Relaxed structures from a DFT study of Al(CH3)2Cl adsorbed on Al/Rh-terminated RhAl(110)

They can include metastable forms and reference structures, such as a clean host or a free molecule. Learned potentials proposed many of the starting structures, and made any amorphous part.

A slab (Al33C2ClH6Rh32), relaxed in rev-vdW-DF2 with the first 32 atoms held:
74
Lattice="10.3569 0 0 -3.4523 9.7646 0 0 0 25" pbc="T T F"
Rh 0.863 1.221 6
Al 3.452 1.221 6
Rh 6.042 1.221 6
Al 8.631 1.221 6
Al 0 3.662 6
Rh 2.589 3.662 6
Al 5.178 3.662 6
Rh 7.768 3.662 6
Rh -0.863 6.103 6
Al 1.726 6.103 6
Rh 4.315 6.103 6
Al 6.905 6.103 6
Al -1.726 8.544 6
Rh 0.863 8.544 6
Al 3.452 8.544 6
Rh 6.042 8.544 6
Al 0 0 8.114
Rh 2.589 0 8.114
Al 5.178 0 8.114
Rh 7.768 0 8.114
Rh -0.863 2.441 8.114
Al 1.726 2.441 8.114
Rh 4.315 2.441 8.114
Al 6.905 2.441 8.114
Al -1.726 4.882 8.114
Rh 0.863 4.882 8.114
Al 3.452 4.882 8.114
Rh 6.042 4.882 8.114
Rh -2.589 7.324 8.114
Al 0 7.324 8.114
Rh 2.589 7.324 8.114
Al 5.179 7.324 8.114
Rh 0.824 1.235 10.228
Al 3.457 1.226 10.234
Rh 6.044 1.216 10.178
Rh 7.797 3.639 10.201
Rh 2.58 3.666 10.183
Al 5.175 3.665 10.239
Rh -0.853 6.095 10.178
Rh 4.309 6.106 10.184
Al 6.898 6.103 10.232
Al -1.725 8.545 10.237
Rh 0.867 8.541 10.18
Al 3.449 8.538 10.235
Rh 6.042 8.551 10.2
Al 8.634 1.224 10.282
Al 0.002 3.66 10.267
Al 1.733 6.11 10.252
Rh 2.622 0.007 12.223
Rh 4.31 2.452 12.245
Rh 6.036 4.89 12.238
Rh -2.576 7.297 12.225
Rh 7.782 0.027 12.289
Rh 0.87 4.892 12.253
Rh 2.604 7.352 12.26
Al 1.754 2.432 12.388
Al 6.859 2.458 12.382
Al 3.465 4.899 12.446
Al 8.6 4.893 12.38
Al 0.02 7.335 12.404
Al 5.205 0.02 12.476
Rh -0.85 2.479 12.484
Al 5.173 7.335 12.456
Al -3.402 9.716 12.518
Al 8.619 1.03 14.443
C -0.65 3.071 14.647
H 0.164 3.813 14.612
Cl 6.995 9.485 15.004
H 8.833 3.582 15.077
H -0.267 2.344 15.393
H 6.662 1.948 15.83
C 7.44 1.187 16.001
H 6.93 0.228 16.178
H 7.992 1.459 16.914

A slab (Al33C2ClH6Rh32), relaxed in rev-vdW-DF2 with the first 32 atoms held:
74
Lattice="10.3569 0 0 -3.4523 9.7646 0 0 0 25" pbc="T T F"
Rh 0.863 1.221 6
Al 3.452 1.221 6
Rh 6.042 1.221 6
Al 8.631 1.221 6
Al 0 3.662 6
Rh 2.589 3.662 6
Al 5.178 3.662 6
Rh 7.768 3.662 6
Rh -0.863 6.103 6
Al 1.726 6.103 6
Rh 4.315 6.103 6
Al 6.905 6.103 6
Al -1.726 8.544 6
Rh 0.863 8.544 6
Al 3.452 8.544 6
Rh 6.042 8.544 6
Al 0 0 8.114
Rh 2.589 0 8.114
Al 5.178 0 8.114
Rh 7.768 0 8.114
Rh -0.863 2.441 8.114
Al 1.726 2.441 8.114
Rh 4.315 2.441 8.114
Al 6.905 2.441 8.114
Al -1.726 4.882 8.114
Rh 0.863 4.882 8.114
Al 3.452 4.882 8.114
Rh 6.042 4.882 8.114
Rh -2.589 7.324 8.114
Al 0 7.324 8.114
Rh 2.589 7.324 8.114
Al 5.179 7.324 8.114
Rh 0.871 1.213 10.183
Rh 6.037 1.223 10.18
Al 8.634 1.227 10.234
Al 0.004 3.659 10.24
Rh 2.594 3.657 10.184
Al 5.174 3.656 10.235
Rh 7.763 3.662 10.178
Rh -0.894 6.123 10.201
Al 1.728 6.096 10.233
Rh 4.322 6.106 10.2
Al 3.453 8.546 10.237
Rh 6.068 8.512 10.228
Rh 0.852 8.551 10.178
Al 3.456 1.23 10.252
Al 6.907 6.107 10.283
Al -1.729 8.545 10.268
Rh 7.764 0.033 12.223
Rh -0.851 2.439 12.245
Rh 0.872 4.879 12.238
Rh 2.56 7.327 12.225
Rh 2.597 0.01 12.253
Rh 4.337 2.465 12.26
Rh 6.061 4.903 12.288
Al 5.182 0.023 12.404
Al 10.34 0.023 12.389
Al 1.738 2.458 12.446
Al -1.696 4.844 12.382
Al 0.019 7.298 12.381
Al 6.915 2.473 12.476
Al 3.464 4.881 12.456
Rh -2.559 7.347 12.485
Al 5.115 7.354 12.516
Al 6.723 6.028 14.442
H -1.631 8.729 14.613
C -2.071 7.719 14.655
Cl 4.88 7.321 15
H -1.305 7.058 15.088
H 7.475 7.853 15.401
H 8.205 4.453 15.831
C 7.239 4.957 16
H 6.484 4.174 16.172
H 7.322 5.564 16.915

A slab (Al33C2ClH6Rh32), relaxed in rev-vdW-DF2 with the first 32 atoms held:
74
Lattice="10.3569 0 0 -3.4523 9.7646 0 0 0 25" pbc="T T F"
Rh 0.863 1.221 6
Al 3.452 1.221 6
Rh 6.042 1.221 6
Al 8.631 1.221 6
Al 0 3.662 6
Rh 2.589 3.662 6
Al 5.178 3.662 6
Rh 7.768 3.662 6
Rh -0.863 6.103 6
Al 1.726 6.103 6
Rh 4.315 6.103 6
Al 6.905 6.103 6
Al -1.726 8.544 6
Rh 0.863 8.544 6
Al 3.452 8.544 6
Rh 6.042 8.544 6
Al 0 0 8.114
Rh 2.589 0 8.114
Al 5.178 0 8.114
Rh 7.768 0 8.114
Rh -0.863 2.441 8.114
Al 1.726 2.441 8.114
Rh 4.315 2.441 8.114
Al 6.905 2.441 8.114
Al -1.726 4.882 8.114
Rh 0.863 4.882 8.114
Al 3.452 4.882 8.114
Rh 6.042 4.882 8.114
Rh -2.589 7.324 8.114
Al 0 7.324 8.114
Rh 2.589 7.324 8.114
Al 5.179 7.324 8.114
Rh 0.885 1.204 10.201
Rh 6.038 1.226 10.184
Al 8.631 1.222 10.242
Al -0.001 3.661 10.239
Rh 2.599 3.658 10.181
Rh 7.767 3.662 10.185
Rh -0.868 6.102 10.183
Al 1.728 6.103 10.242
Rh 4.316 6.103 10.185
Al 6.901 6.096 10.242
Al 3.453 8.544 10.242
Rh 6.044 8.537 10.181
Rh 0.838 8.559 10.203
Al 3.456 1.223 10.264
Al 5.185 3.67 10.25
Al -1.725 8.545 10.278
Rh 7.763 0.002 12.245
Rh -0.854 2.442 12.241
Rh 0.869 4.873 12.239
Rh 2.589 7.329 12.242
Rh 4.329 2.458 12.251
Rh 6.056 4.903 12.259
Rh -2.581 7.335 12.304
Rh 2.612 0.008 12.362
Al 1.715 2.461 12.401
Al 6.925 2.458 12.437
Al 3.464 4.903 12.432
Al 0.004 7.282 12.414
Al 1.754 9.76 12.407
Al 6.869 9.756 12.398
Al -1.724 4.889 12.467
Al 5.185 7.327 12.468
Cl 2.556 0.22 14.837
Al -2.026 7.928 14.785
H 0.33 6.747 15.159
H 6.077 9.15 15.36
H -1.017 5.677 15.592
C -0.677 6.727 15.609
H 5.995 7.417 15.753
C 6.652 8.302 15.766
H -0.562 7.032 16.664
H 6.894 8.534 16.817

A slab (Al33C2ClH6Rh32), relaxed in rev-vdW-DF2 with the first 32 atoms held:
74
Lattice="10.3569 0 0 -3.4523 9.7646 0 0 0 25" pbc="T T F"
Rh 0.863 1.221 6
Al 3.452 1.221 6
Rh 6.042 1.221 6
Al 8.631 1.221 6
Al 0 3.662 6
Rh 2.589 3.662 6
Al 5.178 3.662 6
Rh 7.768 3.662 6
Rh -0.863 6.103 6
Al 1.726 6.103 6
Rh 4.315 6.103 6
Al 6.905 6.103 6
Al -1.726 8.544 6
Rh 0.863 8.544 6
Al 3.452 8.544 6
Rh 6.042 8.544 6
Al 0 0 8.114
Rh 2.589 0 8.114
Al 5.178 0 8.114
Rh 7.768 0 8.114
Rh -0.863 2.441 8.114
Al 1.726 2.441 8.114
Rh 4.315 2.441 8.114
Al 6.905 2.441 8.114
Al -1.726 4.882 8.114
Rh 0.863 4.882 8.114
Al 3.452 4.882 8.114
Rh 6.042 4.882 8.114
Rh -2.589 7.324 8.114
Al 0 7.324 8.114
Rh 2.589 7.324 8.114
Al 5.179 7.324 8.114
Rh 0.854 1.225 10.173
Al 3.454 1.224 10.233
Rh 6.043 1.219 10.181
Al 8.625 1.222 10.245
Rh 2.555 3.686 10.202
Al 5.182 3.658 10.238
Rh 7.769 3.662 10.182
Rh -0.828 6.072 10.215
Rh 4.29 6.12 10.203
Al 6.904 6.1 10.235
Rh 0.891 8.531 10.204
Rh 6.034 8.55 10.174
Al -1.736 8.55 10.233
Al -0.007 3.659 10.273
Al 1.728 6.102 10.312
Al 3.452 8.549 10.261
Rh 2.575 0.022 12.235
Rh 4.303 2.447 12.236
Rh 6.03 4.891 12.239
Rh 7.744 7.33 12.233
Rh 7.765 0.009 12.251
Rh 9.476 2.433 12.254
Al -0.084 7.385 12.309
Al 5.163 0.051 12.43
Al 1.73 2.413 12.358
Al 3.483 4.85 12.364
Al 8.583 4.883 12.425
Al 5.206 7.332 12.384
Rh 2.552 7.351 12.393
Al 10.351 0.003 12.452
Al 6.886 2.45 12.458
Rh 0.834 4.886 12.502
Al 1.148 6.327 14.502
C 1.081 4.201 14.737
H 0.235 3.505 14.771
H 2.025 3.651 14.846
Cl 3.212 7.041 14.952
H -0.127 8.312 15.542
H -1.123 6.844 15.622
H 0.96 4.731 15.72
C -0.096 7.228 15.73
H 0.225 7.079 16.774

A slab (Al33C2ClH6Rh32), relaxed in rev-vdW-DF2 with the first 32 atoms held:
74
Lattice="10.3569 0 0 -3.4523 9.7646 0 0 0 25" pbc="T T F"
Rh 0.863 1.221 6
Al 3.452 1.221 6
Rh 6.042 1.221 6
Al 8.631 1.221 6
Al 0 3.662 6
Rh 2.589 3.662 6
Al 5.178 3.662 6
Rh 7.768 3.662 6
Rh -0.863 6.103 6
Al 1.726 6.103 6
Rh 4.315 6.103 6
Al 6.905 6.103 6
Al -1.726 8.544 6
Rh 0.863 8.544 6
Al 3.452 8.544 6
Rh 6.042 8.544 6
Al 0 0 8.114
Rh 2.589 0 8.114
Al 5.178 0 8.114
Rh 7.768 0 8.114
Rh -0.863 2.441 8.114
Al 1.726 2.441 8.114
Rh 4.315 2.441 8.114
Al 6.905 2.441 8.114
Al -1.726 4.882 8.114
Rh 0.863 4.882 8.114
Al 3.452 4.882 8.114
Rh 6.042 4.882 8.114
Rh -2.589 7.324 8.114
Al 0 7.324 8.114
Rh 2.589 7.324 8.114
Al 5.179 7.324 8.114
Rh 0.839 1.236 10.202
Al 3.452 1.22 10.241
Rh 6.043 1.215 10.182
Rh 7.79 3.644 10.202
Rh 2.584 3.668 10.182
Al 5.178 3.663 10.242
Rh -0.855 6.1 10.182
Rh 4.315 6.103 10.185
Al 6.904 6.103 10.241
Al -1.725 8.544 10.242
Rh 0.863 8.544 10.185
Al 3.448 8.538 10.243
Rh 6.035 8.544 10.182
Al 8.632 1.222 10.278
Al 0.002 3.665 10.265
Al 1.732 6.112 10.25
Rh 2.588 0.007 12.242
Rh 4.308 2.444 12.242
Rh 6.049 4.884 12.242
Rh -2.584 7.317 12.242
Rh 7.776 0.012 12.305
Rh 0.876 4.9 12.251
Rh 2.604 7.345 12.26
Al 1.752 2.437 12.404
Al 6.867 2.433 12.404
Rh -0.851 2.458 12.362
Al 3.47 4.9 12.435
Al 8.618 4.905 12.404
Al 0.01 7.346 12.435
Al 6.909 9.726 12.404
Al 5.185 0.004 12.469
Al 5.18 7.331 12.469
Al 8.232 0.663 14.792
Cl -0.765 2.576 14.841
H 6.14 2.208 15.26
H 6.924 8.958 15.262
H 5.806 0.514 15.677
C 6.583 1.296 15.693
H 5.433 8.088 15.681
C 5.918 9.078 15.695
H 6.825 1.516 16.747
H 6.047 9.38 16.749
